Relaxed structures from a DFT study of Al on C's site at the stacking fault (4,1) on (0001) in SiC (P63mc); 4H polytype

They can include metastable forms, forms that only their symmetry keeps from distorting, and reference structures, such as a clean host or a free molecule. Many lattices were held, and may come from another functional. Learned potentials proposed many of the starting structures, and made any amorphous part.

A periodic cell with the fault and no guest (9 C and 9 Si atoms), relaxed in r2SCAN:
18
Lattice="3.0759 0 0 1.538 2.6638 0 0 0 22.6585" pbc="T T T"
Si 0 0 0.003
C 0 0 1.896
Si 3.076 1.776 2.52
C 3.076 1.776 4.407
Si 1.538 0.888 5.038
C 1.538 0.888 6.931
Si 3.076 1.776 7.556
C 3.076 1.776 9.444
Si 0 0 10.07
C 0 0 11.958
Si 1.538 0.888 12.584
C 1.538 0.888 14.472
Si 3.076 1.776 15.103
C 3.076 1.776 16.996
Si 1.538 0.888 17.625
C 1.538 0.888 19.518
Si 3.076 1.776 20.143
C 3.076 1.776 22.03

A periodic cell with the fault and no guest (21 C and 21 Si atoms), relaxed in r2SCAN:
42
Lattice="3.0759 0 0 1.538 2.6638 0 0 0 52.8707" pbc="T T T"
Si 0 0 0.002
C 0 0 1.895
Si 1.538 0.888 2.519
C 1.538 0.888 4.407
Si 3.076 1.776 5.038
C 3.076 1.776 6.931
Si 1.538 0.888 7.555
C 1.538 0.888 9.442
Si 0 0 10.073
C 0 0 11.967
Si 1.538 0.888 12.59
C 1.538 0.888 14.478
Si 3.076 1.776 15.109
C 3.076 1.776 17.002
Si 1.538 0.888 17.626
C 1.538 0.888 19.513
Si 0 0 20.144
C 0 0 22.038
Si 1.538 0.888 22.662
C 1.538 0.888 24.55
Si 3.076 1.776 25.176
C 3.076 1.776 27.064
Si 0 0 27.69
C 0 0 29.578
Si 1.538 0.888 30.208
C 1.538 0.888 32.101
Si 0 0 32.731
C 0 0 34.624
Si 1.538 0.888 35.248
C 1.538 0.888 37.136
Si 3.076 1.776 37.766
C 3.076 1.776 39.66
Si 1.538 0.888 40.284
C 1.538 0.888 42.171
Si 0 0 42.802
C 0 0 44.695
Si 1.538 0.888 45.319
C 1.538 0.888 47.206
Si 3.076 1.776 47.837
C 3.076 1.776 49.731
Si 1.538 0.888 50.354
C 1.538 0.888 52.242

A periodic cell with the fault and a point defect at one site (1 Al, 107 C and 108 Si atoms, charge -1), relaxed in r2SCAN:
216
Lattice="9.2277 -5.3276 0 0 10.6552 0 0 0 22.6585" pbc="T T T"
Si 4.614 -2.664 0.002
Si 7.69 -2.665 0.002
Si 0 -0.001 0.001
Si 3.076 0 0.001
Si 6.152 -0.001 0
Si 1.538 2.663 0.001
Si 4.615 2.663 0.002
Si 7.69 2.663 0.002
Si 0 5.327 0.002
Si 3.076 5.327 0
Si 6.152 5.327 0.002
Si 1.538 7.991 0.001
C 4.614 -2.665 1.89
C 7.69 -2.664 1.891
C 0.001 -0.001 1.89
C 3.077 -0.001 1.89
C 6.152 -0.001 1.886
C 1.539 2.663 1.89
C 4.615 2.663 1.89
C 7.69 2.662 1.891
C 0.001 5.327 1.89
C 3.076 5.327 1.886
C 6.152 5.327 1.891
C 1.539 7.99 1.89
Si 6.151 -3.552 2.514
Si 1.539 -0.889 2.513
Si 4.617 -0.888 2.512
Si 7.688 -0.887 2.512
Si 0.001 1.776 2.513
Si 3.077 1.776 2.514
Si 6.152 1.773 2.512
Si 1.54 4.44 2.511
Si 4.612 4.44 2.512
Si 7.69 4.439 2.513
Si 0.001 7.102 2.514
Si 3.077 7.1 2.512
C 6.15 -3.551 4.394
C 1.541 -0.89 4.393
C 4.619 -0.887 4.391
C 7.687 -0.885 4.391
C 0 1.778 4.393
C 3.078 1.776 4.394
C 6.151 1.771 4.391
C 1.541 4.443 4.39
C 4.609 4.44 4.391
C 7.687 4.438 4.393
C 0 7.101 4.394
C 3.078 7.099 4.391
Si 7.688 -4.439 5.023
Si 3.087 -1.782 5.016
Si 6.154 -1.776 5.031
Si 1.541 0.889 5.023
Si 4.613 0.886 5.03
Si 7.689 0.889 5.031
Si 6.142 3.545 5.016
Si 0 3.563 5.016
Si 3.074 3.551 5.03
Si 1.539 6.217 5.03
Si 4.615 6.213 5.031
Si 0 8.876 5.023
C 7.688 -4.439 6.906
C 3.098 -1.789 6.887
C 6.157 -1.776 6.92
C 1.54 0.889 6.905
C 4.611 0.883 6.92
C 7.687 0.892 6.92
C 6.129 3.539 6.888
C 0 3.578 6.887
C 3.07 3.551 6.92
C 1.54 6.22 6.92
C 4.616 6.211 6.92
C 0 8.877 6.905
Si 1.565 -0.904 7.504
Si 4.617 -0.893 7.547
Si 7.693 -0.883 7.548
Si 0 1.807 7.504
Si 6.145 1.776 7.547
Si 1.535 4.445 7.547
Si 4.61 4.434 7.548
Si 7.662 4.424 7.504
Si 3.082 7.103 7.548
Si 6.155 -3.554 7.55
Si 3.072 1.774 7.55
Si 0 7.108 7.55
C 0 1.839 9.35
C 6.154 -3.553 9.438
C 1.592 -0.919 9.35
C 4.619 -0.892 9.432
C 7.69 -0.881 9.432
C 3.073 1.774 9.438
C 6.145 1.773 9.432
C 1.537 4.447 9.432
C 4.608 4.436 9.432
C 7.635 4.409 9.35
C -0.001 7.107 9.438
C 3.082 7.101 9.432
Si 0 0.001 9.771
Si 4.614 -2.664 10.07
Si 7.69 -2.659 10.065
Si 3.079 -0.003 10.065
Si 6.151 0 10.069
Si 1.537 2.669 10.065
Si 4.612 2.663 10.07
Si 7.685 2.663 10.065
Si 0 5.329 10.07
Si 3.075 5.328 10.069
Si 6.148 5.325 10.065
Si 1.542 7.99 10.065
C 4.607 -2.66 11.959
C 7.642 -2.579 11.956
Al -0.001 0.001 11.951
C 3.173 -0.002 11.956
C 6.151 0 11.957
C 7.639 2.581 11.956
C 1.584 2.75 11.956
C 4.619 2.668 11.959
C -0.001 5.321 11.959
C 3.075 5.328 11.957
C 6.054 5.326 11.956
C 1.587 7.909 11.956
Si 3.072 -1.774 12.582
Si 9.226 -1.779 12.582
Si 6.123 -1.744 12.583
Si 7.676 0.848 12.584
Si 4.655 0.898 12.583
Si 3.104 3.584 12.583
Si 6.154 3.554 12.582
Si 1.55 6.176 12.583
Si 4.571 6.225 12.583
Si 7.454 -4.304 12.687
Si 1.773 1.024 12.686
Si 9.227 3.281 12.687
C 3.07 -1.773 14.478
C 6.138 -1.77 14.485
C 4.624 0.897 14.485
C 7.691 0.875 14.485
C 0 3.546 14.478
C 3.088 3.557 14.485
C 6.156 3.556 14.478
C 1.535 6.203 14.485
C 4.603 6.225 14.485
C 7.639 -4.411 14.569
C 1.587 0.917 14.569
C -0.001 8.823 14.569
Si 1.536 -0.887 15.113
Si 4.608 -0.878 15.109
Si 7.684 -0.896 15.109
Si -0.001 1.775 15.113
Si 6.162 1.776 15.109
Si 1.543 4.431 15.109
Si 4.618 4.45 15.109
Si 7.691 4.441 15.113
Si 3.065 7.103 15.109
Si 6.123 -3.534 15.151
Si 3.104 1.793 15.151
Si -0.001 7.071 15.151
C 6.131 -3.539 17.037
C 1.538 -0.888 17.013
C 4.609 -0.882 17.009
C 7.686 -0.894 17.009
C 0 1.777 17.013
C 3.096 1.788 17.037
C 6.159 1.777 17.009
C 1.541 4.433 17.009
C 4.618 4.446 17.009
C 7.689 4.44 17.012
C -0.001 7.08 17.037
C 3.068 7.104 17.009
Si 7.684 -4.436 17.631
Si 3.072 -1.774 17.633
Si 6.144 -1.77 17.641
Si 1.543 0.891 17.631
Si 4.622 0.892 17.641
Si 7.689 0.879 17.642
Si 0 3.549 17.633
Si 3.083 3.557 17.641
Si 6.154 3.554 17.633
Si 1.538 6.207 17.641
Si 4.605 6.22 17.642
Si 0 8.874 17.63
C 7.689 -4.439 19.527
C 3.077 -1.777 19.528
C 6.151 -1.772 19.533
C 1.539 0.889 19.526
C 4.617 0.887 19.532
C 7.687 0.885 19.533
C 0 3.553 19.528
C 3.076 3.555 19.533
C 6.151 3.551 19.528
C 1.54 6.213 19.533
C 4.61 6.214 19.533
C 0 8.878 19.527
Si 6.151 -3.551 20.146
Si 1.538 -0.888 20.145
Si 4.614 -0.888 20.15
Si 7.689 -0.888 20.15
Si 0 1.775 20.145
Si 3.077 1.776 20.146
Si 6.152 1.776 20.15
Si 1.538 4.44 20.15
Si 4.614 4.44 20.15
Si 7.69 4.44 20.145
Si 0 7.103 20.146
Si 3.075 7.103 20.15
C 6.152 -3.552 22.032
C 1.538 -0.888 22.031
C 4.614 -0.889 22.033
C 7.691 -0.889 22.033
C 0 1.775 22.031
C 3.077 1.776 22.032
C 6.152 1.776 22.033
C 1.538 4.439 22.033
C 4.615 4.439 22.033
C 7.69 4.439 22.031
C 0 7.102 22.032
C 3.076 7.104 22.033

A periodic cell with the fault and a point defect at one site (1 Al, 107 C and 108 Si atoms, charge -1), relaxed in r2SCAN:
216
Lattice="9.2277 -5.3276 0 0 10.6552 0 0 0 22.6585" pbc="T T T"
Si 4.614 -2.665 0.01
Si 7.691 -2.665 0.006
Si 0.001 0 0.004
Si 3.076 0 0.005
Si 6.152 0 0.01
Si 1.539 2.663 0.004
Si 4.614 2.663 0.006
Si 7.691 2.663 0.01
Si 0 5.327 0.01
Si 3.077 5.327 0.01
Si 6.153 5.328 0.01
Si 1.538 7.992 0.006
C 4.614 -2.664 1.9
C 7.69 -2.664 1.898
C 0.001 0 1.897
C 3.076 0 1.897
C 6.152 0 1.9
C 1.538 2.664 1.897
C 4.614 2.663 1.898
C 7.69 2.664 1.9
C 0 5.327 1.9
C 3.077 5.327 1.9
C 6.152 5.328 1.9
C 1.538 7.991 1.898
Si 6.152 -3.552 2.519
Si 1.538 -0.888 2.518
Si 4.614 -0.888 2.519
Si 7.69 -0.888 2.519
Si 0.001 1.776 2.518
Si 3.076 1.775 2.518
Si 6.153 1.775 2.519
Si 1.538 4.439 2.519
Si 4.614 4.44 2.519
Si 7.691 4.44 2.519
Si 0 7.103 2.519
Si 3.077 7.103 2.519
C 1.538 -0.888 4.4
C 4.615 -0.889 4.401
C 7.691 -0.887 4.401
C 0 1.776 4.4
C 3.076 1.776 4.4
C 6.152 1.775 4.401
C 1.538 4.441 4.401
C 4.613 4.44 4.4
C 7.689 4.439 4.401
C -0.001 7.104 4.401
C 3.077 7.104 4.4
C 6.152 7.102 4.4
Si 7.689 -4.44 5.031
Si 3.077 -1.777 5.031
Si 6.156 -1.778 5.03
Si 1.538 0.888 5.031
Si 4.615 0.888 5.031
Si 7.69 0.888 5.034
Si 6.149 3.55 5.03
Si 0 3.553 5.031
Si 3.076 3.552 5.031
Si 1.538 6.22 5.03
Si 4.614 6.215 5.034
Si 0 8.879 5.031
C 3.079 -1.776 6.916
C 6.161 -1.781 6.913
C 1.538 0.888 6.917
C 4.616 0.886 6.916
C 7.69 0.888 6.924
C 6.144 3.547 6.913
C 0.002 3.554 6.916
C 3.075 3.554 6.916
C 9.225 3.551 6.916
C 1.538 6.225 6.913
C 4.614 6.216 6.924
C 7.688 6.213 6.916
Si 6.155 -3.554 7.55
Si 9.226 -3.551 7.54
Si 4.625 -0.895 7.532
Si 7.693 -0.89 7.55
Si 3.078 1.777 7.54
Si 6.149 1.774 7.55
Si 4.611 4.438 7.55
Si 7.679 4.433 7.532
Si 1.538 4.453 7.532
Si 0 7.107 7.55
Si 3.076 7.107 7.55
Si 1.538 9.765 7.54
C 9.226 -3.551 9.417
C 4.636 -0.901 9.398
C 7.695 -0.89 9.433
C 3.079 1.777 9.417
C 6.148 1.772 9.433
C 9.227 1.781 9.433
C 4.609 4.438 9.433
C 7.668 4.426 9.398
C 1.538 4.465 9.398
C 3.077 7.108 9.433
C 6.156 7.1 9.433
C 1.538 9.764 9.417
Si 3.104 -0.017 10.016
Si 1.538 2.696 10.016
Si 9.2 5.311 10.016
Si 4.62 -2.664 10.061
Si 7.694 -2.666 10.066
Si 6.155 -0.006 10.061
Si 4.61 2.661 10.066
Si 7.684 2.663 10.061
Si 0.003 5.333 10.061
Si 3.073 5.333 10.061
Si 6.149 5.322 10.061
Si 1.538 7.996 10.066
C 4.621 -2.667 11.947
C 3.134 -0.034 11.862
C 6.158 -0.005 11.947
C 1.539 2.73 11.862
C 7.684 2.661 11.947
C 0.002 5.334 11.947
C 3.075 5.334 11.947
C 6.147 5.323 11.946
C 9.17 5.294 11.862
C 7.694 -2.666 11.955
C 4.611 2.661 11.955
C 1.538 7.995 11.955
Si 1.539 0.887 12.262
Si 3.081 -1.778 12.581
Si 6.153 -1.777 12.587
Si 4.618 0.884 12.581
Si 7.69 0.887 12.58
Si 0.002 3.557 12.581
Si 3.075 3.556 12.581
Si 6.152 3.551 12.586
Si 9.223 3.55 12.581
Si 1.538 6.216 12.587
Si 4.614 6.215 12.58
Si 7.686 6.211 12.581
Al 1.539 0.887 14.438
C 6.146 -1.773 14.477
C 9.183 -1.692 14.473
C 4.711 0.884 14.473
C 7.691 0.887 14.465
C 9.177 3.469 14.473
C 3.122 3.636 14.473
C 6.159 3.555 14.477
C 1.539 6.208 14.477
C 4.615 6.215 14.465
C 7.594 6.212 14.473
C 3.127 8.797 14.473
Si 4.61 -0.886 15.11
Si 7.665 -0.854 15.1
Si 9.211 1.735 15.1
Si 6.195 1.78 15.1
Si 1.539 4.434 15.11
Si 7.694 4.441 15.109
Si 4.641 4.474 15.1
Si 3.094 7.063 15.1
Si 6.109 7.108 15.1
Si 9 -3.421 15.199
Si 3.305 1.907 15.199
Si 1.538 9.503 15.199
C 4.607 -0.884 17.012
C 7.682 -0.88 17.005
C 6.164 1.779 17.005
C 9.226 1.763 17.005
C 1.539 4.43 17.012
C 4.624 4.447 17.005
C 7.698 4.443 17.012
C 3.08 7.091 17.005
C 6.141 7.106 17.005
C 9.179 -3.524 17.081
C 3.126 1.804 17.081
C 1.539 9.709 17.082
Si 6.148 -1.774 17.63
Si 1.539 0.887 17.596
Si 7.691 0.887 17.636
Si 6.157 3.554 17.63
Si 1.539 6.21 17.63
Si 4.615 6.215 17.636
Si 9.216 -1.761 17.659
Si 4.634 0.891 17.659
Si 9.221 3.532 17.659
Si 3.089 3.567 17.659
Si 7.671 6.218 17.659
Si 3.084 8.86 17.659
C 3.088 -1.782 19.549
C 6.156 -1.778 19.531
C 1.539 0.887 19.517
C 4.625 0.88 19.549
C 7.691 0.887 19.533
C 6.149 3.549 19.531
C 9.217 3.545 19.549
C 0.002 3.564 19.549
C 3.076 3.564 19.549
C 1.539 6.219 19.531
C 4.615 6.215 19.533
C 7.68 6.208 19.549
Si 1.539 -0.888 20.143
Si 0.001 1.775 20.143
Si 3.076 1.775 20.143
Si 4.622 -0.893 20.161
Si 7.69 -0.886 20.156
Si 6.155 1.775 20.156
Si 9.227 1.773 20.156
Si 1.539 4.447 20.161
Si 4.616 4.442 20.156
Si 7.683 4.435 20.161
Si 3.079 7.101 20.156
Si 6.15 7.102 20.156
C 6.15 -3.551 22.042
C 1.539 -0.888 22.035
C 4.616 -0.89 22.045
C 7.688 -0.887 22.043
C 0.001 1.776 22.035
C 3.076 1.775 22.035
C 6.154 1.777 22.043
C 1.538 4.442 22.045
C 4.616 4.44 22.042
C 7.689 4.438 22.045
C 0 7.101 22.042
C 3.076 7.101 22.042

A periodic cell with the fault and a point defect at one site (1 Al, 107 C and 108 Si atoms, charge -1), relaxed in r2SCAN:
216
Lattice="9.2277 -5.3276 0 0 10.6552 0 0 0 22.6585" pbc="T T T"
C 7.685 -2.66 1.879
C 0.001 0.001 1.882
C 3.076 -0.001 1.879
C 6.151 0.001 1.882
C 9.223 0.003 1.879
C 1.536 2.665 1.879
C 4.616 2.665 1.879
C 7.694 2.667 1.879
C 3.076 5.327 1.882
C 6.157 5.33 1.879
C 1.539 7.986 1.879
C 4.613 7.986 1.879
Si 6.152 -3.551 2.511
Si 9.222 -3.547 2.501
Si 4.613 -0.895 2.501
Si 7.688 -0.887 2.511
Si 3.076 1.776 2.503
Si 6.158 1.781 2.501
Si 1.531 4.443 2.501
Si 4.621 4.443 2.501
Si 7.692 4.441 2.511
Si 0 7.104 2.511
Si 3.076 7.102 2.511
Si 1.539 9.76 2.501
C 6.152 -3.552 4.393
C 9.215 -3.545 4.373
C 4.614 -0.903 4.373
C 7.688 -0.887 4.394
C 3.076 1.776 4.382
C 6.165 1.783 4.373
C 1.525 4.447 4.373
C 4.626 4.447 4.373
C 7.692 4.441 4.394
C 0 7.103 4.393
C 3.076 7.101 4.394
C 1.537 9.753 4.373
Si 7.688 -4.439 5.031
Si 3.076 -1.776 5.026
Si 6.152 -1.778 5.031
Si 1.511 0.872 4.983
Si 4.641 0.872 4.983
Si 7.692 0.888 5.031
Si 0 3.552 5.026
Si 3.076 3.583 4.983
Si 6.152 3.552 5.026
Si 1.536 6.217 5.031
Si 4.615 6.217 5.031
Si -0.001 8.877 5.031
C 1.488 0.859 6.84
C 4.664 0.859 6.839
C 3.076 3.61 6.84
C 3.076 -1.775 6.92
C 6.155 -1.781 6.92
C 7.695 0.887 6.92
C 9.224 3.547 6.92
C 0.001 3.551 6.92
C 6.151 3.551 6.92
C 1.536 6.22 6.92
C 4.616 6.22 6.92
C 7.684 6.215 6.92
Si 3.076 1.776 7.274
Si 9.225 -3.553 7.55
Si 4.616 -0.89 7.55
Si 6.154 1.775 7.55
Si 1.537 4.442 7.55
Si 4.614 4.442 7.55
Si 1.536 9.765 7.55
Si 6.152 -3.552 7.557
Si 7.689 -0.888 7.553
Si 7.691 4.44 7.553
Si 0 7.103 7.557
Si 3.076 7.102 7.553
C 6.152 -3.552 9.444
C 9.131 -3.553 9.439
C 4.662 -0.971 9.439
C 7.683 -0.885 9.442
C 6.248 1.775 9.439
C 7.696 4.443 9.442
C 1.49 4.522 9.439
C 4.661 4.523 9.439
C 0 7.103 9.444
C 3.076 7.095 9.442
C 1.489 9.684 9.439
Al 3.076 1.775 9.454
Si 7.648 -2.655 10.068
Si 0.004 0.002 10.066
Si 6.147 0.002 10.066
Si 9.199 0.03 10.068
Si 7.731 2.673 10.068
Si 3.076 5.321 10.066
Si 6.181 5.358 10.068
Si 1.525 7.95 10.068
Si 4.626 7.951 10.068
Si 3.075 -0.277 10.177
Si 1.299 2.801 10.177
Si 4.852 2.801 10.177
C 7.679 -2.656 11.97
C 0.006 0.003 11.962
C 6.146 0.003 11.962
C 9.215 0.004 11.97
C 7.7 2.672 11.97
C 3.076 5.32 11.961
C 6.165 5.332 11.97
C 1.54 7.977 11.97
C 4.611 7.977 11.97
C 3.076 -0.059 12.059
C 1.487 2.693 12.059
C 4.665 2.693 12.059
Si 7.696 -4.432 12.588
Si 6.141 -1.775 12.588
Si 9.198 -1.759 12.632
Si 1.539 0.888 12.596
Si 4.613 0.888 12.596
Si 7.683 0.896 12.588
Si 3.076 3.55 12.596
Si 6.182 3.568 12.632
Si 1.534 6.205 12.588
Si 4.618 6.205 12.588
Si 3.076 8.845 12.632
Si 0.01 8.88 12.588
C 7.694 -4.436 14.482
C 6.146 -1.774 14.482
C 9.205 -1.764 14.515
C 1.536 0.887 14.491
C 4.615 0.887 14.491
C 7.685 0.891 14.482
C 3.076 3.553 14.491
C 6.174 3.564 14.515
C 1.537 6.209 14.482
C 4.615 6.209 14.482
C 0.006 8.881 14.482
C 3.076 8.853 14.515
Si 6.152 -3.552 15.105
Si 9.227 -3.547 15.114
Si 4.61 -0.892 15.114
Si 7.676 -0.881 15.122
Si 3.076 1.775 15.11
Si 6.153 1.78 15.114
Si 1.533 4.437 15.114
Si 4.619 4.437 15.114
Si 7.703 4.447 15.122
Si 0 7.103 15.105
Si 3.076 7.088 15.122
Si 1.542 9.764 15.114
C 6.152 -3.552 17.001
C 1.539 -0.889 17.007
C 4.613 -0.889 17.007
C 7.682 -0.884 17.012
C 0 1.777 17.007
C 3.076 1.776 17.005
C 6.152 1.777 17.007
C 1.537 4.439 17.007
C 4.615 4.439 17.007
C 7.697 4.444 17.012
C 0 7.103 17.001
C 3.076 7.095 17.012
Si 7.691 -4.437 17.631
Si 6.149 -1.776 17.631
Si 9.225 -1.774 17.628
Si 1.538 0.888 17.629
Si 4.614 0.888 17.629
Si 7.688 0.89 17.631
Si 3.076 3.551 17.628
Si 6.154 3.553 17.628
Si 1.536 6.213 17.631
Si 4.615 6.213 17.631
Si 0.003 8.879 17.631
Si 3.076 8.876 17.628
C 7.69 -4.438 19.52
C 3.076 -1.777 19.519
C 6.151 -1.777 19.52
C 1.538 0.888 19.52
C 4.614 0.888 19.52
C 7.69 0.89 19.52
C -0.001 3.552 19.519
C 3.076 3.552 19.52
C 6.152 3.552 19.519
C 1.537 6.215 19.52
C 4.615 6.215 19.52
C 0.001 8.879 19.52
Si 6.152 -3.552 20.141
Si 1.538 -0.888 20.141
Si 4.613 -0.888 20.141
Si 7.689 -0.887 20.139
Si 0 1.777 20.141
Si 3.076 1.776 20.14
Si 6.152 1.777 20.141
Si 1.537 4.44 20.141
Si 4.614 4.44 20.141
Si 7.69 4.44 20.139
Si 0 7.104 20.141
Si 3.076 7.103 20.139
C 6.152 -3.551 22.022
C 1.538 -0.888 22.023
C 4.614 -0.888 22.023
C 7.689 -0.887 22.021
C -0.001 1.777 22.023
C 3.076 1.776 22.022
C 6.153 1.777 22.023
C 1.537 4.441 22.023
C 4.615 4.441 22.023
C 7.691 4.441 22.021
C 0 7.104 22.022
C 3.076 7.103 22.021
Si 7.688 -2.662 22.652
Si 0 0 22.653
Si 3.076 0 22.652
Si 6.152 0 22.653
Si 9.225 0.001 22.652
Si 1.538 2.664 22.652
Si 4.614 2.665 22.652
Si 7.692 2.666 22.652
Si 3.076 5.328 22.653
Si 6.154 5.329 22.652
Si 1.538 7.989 22.652
Si 4.614 7.989 22.652

A periodic cell with the fault and a point defect at one site (1 Al, 107 C and 108 Si atoms, charge -1), relaxed in r2SCAN:
216
Lattice="9.2277 -5.3276 0 0 10.6552 0 0 0 22.6585" pbc="T T T"
Si 7.684 -2.66 0.02
Si 3.076 -0.001 0.008
Si 6.152 -0.001 0.013
Si 9.221 0.002 0.02
Si 1.538 2.663 0.008
Si 4.614 2.663 0.009
Si 7.696 2.668 0.02
Si 3.076 5.327 0.013
Si 6.159 5.329 0.02
Si 1.539 7.983 0.02
Si 4.613 7.983 0.02
Si 0 10.654 0.013
C 7.686 -2.661 1.911
C 0 -0.001 1.906
C 3.076 0 1.904
C 6.152 -0.001 1.906
C 9.223 0.001 1.911
C 1.538 2.663 1.904
C 4.614 2.663 1.904
C 7.694 2.666 1.911
C 3.076 5.327 1.906
C 6.157 5.329 1.911
C 1.539 7.986 1.911
C 4.613 7.986 1.911
Si 6.152 -3.552 2.53
Si 1.539 -0.889 2.523
Si 4.614 -0.889 2.523
Si 7.687 -0.887 2.529
Si 0 1.776 2.523
Si 3.076 1.775 2.522
Si 6.153 1.776 2.523
Si 1.537 4.439 2.523
Si 4.615 4.439 2.523
Si 7.693 4.441 2.529
Si 0 7.103 2.53
Si 3.076 7.1 2.529
C 6.152 -3.552 4.412
C 1.538 -0.888 4.408
C 4.614 -0.888 4.408
C 7.689 -0.888 4.412
C 0 1.776 4.408
C 3.076 1.776 4.407
C 6.152 1.775 4.408
C 1.538 4.44 4.408
C 4.614 4.44 4.408
C 7.691 4.44 4.412
C 0 7.103 4.412
C 3.076 7.103 4.412
Si 7.69 -4.439 5.039
Si 3.076 -1.775 5.035
Si 6.152 -1.776 5.039
Si 1.538 0.888 5.035
Si 4.614 0.888 5.035
Si 7.69 0.888 5.039
Si 0.001 3.551 5.035
Si 3.076 3.552 5.035
Si 6.151 3.551 5.035
Si 1.538 6.216 5.039
Si 4.615 6.216 5.039
Si 0 8.879 5.039
C 7.689 -4.44 6.927
C 3.076 -1.773 6.922
C 6.153 -1.776 6.927
C 1.538 0.888 6.923
C 4.614 0.888 6.924
C 7.691 0.887 6.927
C 0.002 3.551 6.922
C 3.076 3.552 6.924
C 6.15 3.551 6.922
C 1.538 6.217 6.927
C 4.614 6.217 6.927
C -0.001 8.879 6.927
Si 1.538 -0.888 7.547
Si 4.615 -0.888 7.547
Si 7.694 -0.89 7.547
Si 0 1.776 7.547
Si 3.076 1.776 7.547
Si 6.153 1.776 7.547
Si 1.538 4.44 7.547
Si 4.614 4.44 7.547
Si 7.686 4.437 7.547
Si 3.076 7.109 7.547
Si 6.152 -3.552 7.553
Si 0 7.104 7.553
C 6.152 -3.552 9.437
C 9.227 -3.554 9.426
C 4.617 -0.888 9.426
C 7.699 -0.893 9.424
C 3.076 1.775 9.426
C 6.153 1.774 9.426
C 1.539 4.442 9.426
C 4.613 4.442 9.426
C 7.681 4.434 9.424
C 0 7.103 9.437
C 3.076 7.114 9.424
C 1.536 9.767 9.426
Si 6.163 -0.007 10.044
Si 3.076 5.34 10.045
Si 9.217 5.321 10.044
Si 4.615 -2.66 10.063
Si 7.693 -2.666 10.063
Si 3.076 -0.003 10.051
Si 1.536 2.665 10.051
Si 4.616 2.664 10.051
Si 7.687 2.661 10.063
Si 0.004 5.326 10.063
Si 6.149 5.325 10.063
Si 1.538 7.995 10.063
C 4.615 -2.658 11.947
C 7.695 -2.669 11.947
C 3.076 -0.003 11.926
C 6.174 -0.014 11.911
C 1.536 2.664 11.927
C 4.616 2.664 11.926
C 7.685 2.659 11.947
C 0.006 5.325 11.947
C 6.146 5.325 11.947
C 9.206 5.314 11.911
C 3.076 5.352 11.911
C 1.537 7.997 11.948
Si 1.512 0.872 12.526
Si 4.641 0.872 12.526
Si 3.076 3.582 12.526
Si 3.076 -1.769 12.579
Si 6.16 -1.777 12.573
Si 7.694 0.881 12.573
Si 0.007 3.547 12.579
Si 6.146 3.547 12.579
Si 9.221 3.551 12.573
Si 1.542 6.221 12.573
Si 4.611 6.221 12.573
Si 7.686 6.208 12.573
C 1.483 0.855 14.37
C 4.669 0.855 14.37
C 3.076 3.614 14.37
C 3.076 -1.766 14.469
C 6.163 -1.779 14.458
C 7.697 0.879 14.458
C 0.01 3.545 14.469
C 6.142 3.545 14.469
C 9.217 3.548 14.458
C 1.542 6.225 14.458
C 4.611 6.225 14.458
C 7.683 6.206 14.458
Si 3.076 1.775 14.782
Si 9.224 -3.566 15.096
Si 4.627 -0.885 15.096
Si 7.699 -0.894 15.103
Si 6.155 1.761 15.096
Si 1.548 4.448 15.096
Si 4.604 4.448 15.096
Si 7.681 4.433 15.103
Si 0 7.102 15.096
Si 3.076 7.113 15.103
Si 6.152 7.102 15.096
Si 1.525 9.77 15.097
C 9.133 -3.56 16.993
C 4.667 -0.968 16.993
C 7.703 -0.896 17
Al 3.076 1.775 16.975
C 6.247 1.768 16.993
C 7.677 4.431 17
C 1.497 4.524 16.993
C 4.656 4.524 16.993
C 0 7.102 16.986
C 3.076 7.117 17
C 6.152 7.102 16.986
C 1.485 9.687 16.993
Si 3.076 -1.761 17.627
Si 6.183 -1.811 17.623
Si 7.735 0.877 17.623
Si 0.014 3.543 17.627
Si 6.138 3.543 17.627
Si 9.197 3.516 17.623
Si 7.645 6.205 17.623
Si 1.524 6.258 17.623
Si 4.628 6.258 17.623
Si 1.31 0.755 17.732
Si 4.842 0.755 17.732
Si 3.076 3.813 17.732
C 3.076 -1.766 19.533
C 6.162 -1.786 19.528
C 7.703 0.883 19.528
C 0.01 3.545 19.533
C 6.142 3.545 19.533
C 9.217 3.541 19.528
C 1.535 6.228 19.528
C 4.617 6.228 19.528
C 7.676 6.21 19.528
C 1.487 0.857 19.611
C 4.665 0.857 19.611
C 3.076 3.609 19.611
Si 7.696 -0.893 20.147
Si 3.076 1.775 20.121
Si 7.684 4.435 20.147
Si 3.076 7.109 20.147
Si 6.152 -3.553 20.156
Si 9.207 -3.557 20.178
Si 4.628 -0.905 20.178
Si 6.173 1.77 20.178
Si 1.531 4.459 20.178
Si 4.621 4.459 20.178
Si 0 7.103 20.156
Si 1.524 9.75 20.178
C 6.152 -3.553 22.048
C 7.688 -0.888 22.042
C 3.076 1.775 22.034
C 7.691 4.44 22.042
C 0 7.103 22.048
C 3.076 7.101 22.042
C 9.216 -3.547 22.061
C 4.615 -0.902 22.061
C 6.164 1.781 22.061
C 1.527 4.446 22.061
C 4.625 4.446 22.061
C 1.537 9.753 22.061
